Relaxed crystal structures

ErRu2P2 (I4/mmm), relaxed in r2SCAN:
{"group": "I4/mmm", "cell": {"a": 4.024, "c": 9.441}, "sites": [["Er", "2a", 0, 0, 0], ["Ru", "4d", 0, 0.5, 0.25], ["P", "4e", 0, 0, 0.3757]]}

LiRu2Si2 (I4/mmm), relaxed in r2SCAN:
{"group": "I4/mmm", "cell": {"a": 4.039, "c": 9.606}, "sites": [["Li", "2a", 0, 0, 0], ["Ru", "4d", 0, 0.5, 0.25], ["Si", "4e", 0, 0, 0.3749]]}

Li4Ru (I4/mmm), relaxed in r2SCAN:
{"group": "I4/mmm", "cell": {"a": 4.442, "c": 7.123}, "sites": [["Ru", "2a", 0, 0, 0], ["Li", "4d", 0, 0.5, 0.25], ["Li", "4e", 0, 0, 0.3539]]}

Li4Ru (I4/m), relaxed in r2SCAN:
{"group": "I4/m", "cell": {"a": 6.11, "c": 3.823}, "sites": [["Ru", "2a", 0, 0, 0], ["Li", "8h", 0.2125, 0.3924, 0]]}

MgRu2Si2 (I4/mmm), relaxed in r2SCAN:
{"group": "I4/mmm", "cell": {"a": 4.126, "c": 9.19}, "sites": [["Mg", "2a", 0, 0, 0], ["Ru", "4d", 0, 0.5, 0.25], ["Si", "4e", 0, 0, 0.3712]]}
